Relaxed surfaces of CaMoO4 (C2/m)

Miller indices refer to the conventional cell with roughly a = 10.9 Å, b = 9.9 Å, c = 7.5 Å, beta = 106.7°. A slab's termination, or an adsorbate's site, needn't be the most stable one. Unless it was free, the lattice is the bulk crystal's, which may come from another functional.

A (001) slab (8 Ca, 8 Mo and 32 O atoms), relaxed in r2SCAN with the first 24 atoms held:
48
Lattice="7.4517 0 0 -0.6601 7.4224 0 0 0 29.6224" pbc="T T F"
O -0.368 5.038 12.27
O 1.741 7.342 12.27
O 2.703 4.346 12.36
Ca -0.611 7.377 12.593
O -0.195 2.235 12.811
O 4.548 7.418 12.811
Mo 3.637 0.083 13.563
Mo 7.031 3.792 13.563
O 3.411 1.64 14.315
O 5.461 3.879 14.315
Ca 3.167 3.92 14.533
O -0.146 6.952 14.766
O 0.816 3.955 14.856
O 2.924 6.26 14.856
Mo -0.378 7.165 16.487
O 0.601 1.405 16.904
O 5.446 6.699 16.904
O 3.062 4.016 16.962
Ca 0.648 3.663 17.191
Ca 3.201 6.452 17.191
O 0.787 6.099 17.421
O 3.908 1.288 17.479
O 5.855 3.416 17.479
Mo 4.227 2.951 17.896
O 6.821 0.577 7.544
Mo 6.428 0.936 9.162
O 4.747 0.484 9.47
O 6.73 2.651 9.47
O 1.661 5.298 9.845
Ca 2.569 0.248 10.009
Ca 6.773 4.842 10.009
O 2.527 2.536 10.148
O 4.489 4.681 10.148
O -0.539 7.311 10.194
Mo 2.868 4.194 10.614
O 0.859 3.883 19.543
O 3 6.223 19.543
O 4.011 3.148 19.615
Ca 0.666 6.209 19.775
O 1.081 1.018 20.103
O 5.873 6.256 20.103
Mo 0.838 2.603 20.829
Mo 4.273 6.357 20.829
O 4.68 0.467 21.648
O 6.741 2.72 21.648
Ca 4.434 2.761 21.788
O 2.117 2.854 21.996
O 4.137 5.061 21.996
